Relaxed structures: Pm-3m PrHg(110) on Pm-3m SrTiO3(110)

1 cell of PrHg(110) on 1 of SrTiO3(110), with [001] along [001]; the film is strained by +2.0% and +2.0% in the plane and −1.9% along its normal. The learned potential PET-MAD placed the film on the substrate, for up to three pairs of terminations. DFT then relaxed up to 6 Å on each side of the interface, with the rest of the substrate held and the rest of the film rigid, and the same atoms of each slab alone.

The interface (5 Hg, 21 O, 5 Pr, 7 Sr and 7 Ti atoms), relaxed in r2SCAN+rVV10:
45
Lattice="3.902 0 0 0 5.5182 0 0 0 44.8" pbc="T T F"
O 1.954 4.438 6.684
O 0.002 2.602 7.59
Ti 1.952 3.034 7.713
Sr 0.001 0.075 7.766
O 1.952 1.203 9.003
O 1.95 3.964 9.263
Ti 1.953 0.065 10.49
Sr 0.001 2.793 10.536
O 0 5.502 10.498
O 1.951 1.38 11.883
O 1.951 4.139 11.883
Sr 0 0 13.262
O 0 2.759 13.262
Ti 1.951 2.759 13.262
O 1.951 1.38 14.642
O 1.951 4.139 14.642
O 0 0 16.021
Ti 1.951 0 16.021
Sr 0 2.759 16.021
O 1.951 1.38 17.401
O 1.951 4.139 17.401
Sr 0 0 18.781
O 0 2.759 18.781
Ti 1.951 2.759 18.781
O 1.951 4.176 20.177
O 1.951 1.435 20.272
Ti 1.951 0 21.529
Sr 0 2.77 21.454
O 0 0 21.621
O 1.952 3.991 22.914
O 1.952 1.194 23.172
Sr 0.001 -0.001 24.225
Ti 1.952 2.766 24.268
O 0.001 2.643 24.501
O 1.952 3.983 25.747
Pr 0.001 3.324 26.982
Hg 1.952 0.74 27.379
Hg 1.954 3.546 29.757
Pr 0.002 0.729 29.892
Hg 1.955 0.482 32.541
Pr 0.004 3.241 32.541
Pr 0.009 0.481 35.238
Hg 1.96 3.245 35.374
Hg 1.953 0.468 37.927
Pr 0.001 3.227 37.997

The strained slab of Pm-3m PrHg(110) alone (5 Hg and 5 Pr atoms), relaxed in r2SCAN+rVV10:
10
Lattice="3.902 0 0 0 5.5182 0 0 0 24" pbc="T T F"
Hg 1.955 0.652 6.786
Pr 0.004 3.41 6.766
Hg 1.955 3.412 9.29
Pr 0.004 0.653 9.351
Hg 1.954 0.654 11.992
Pr 0.003 3.413 11.992
Pr 0.008 0.653 14.69
Hg 1.959 3.417 14.825
Hg 1.952 0.64 17.379
Pr 0 3.4 17.449
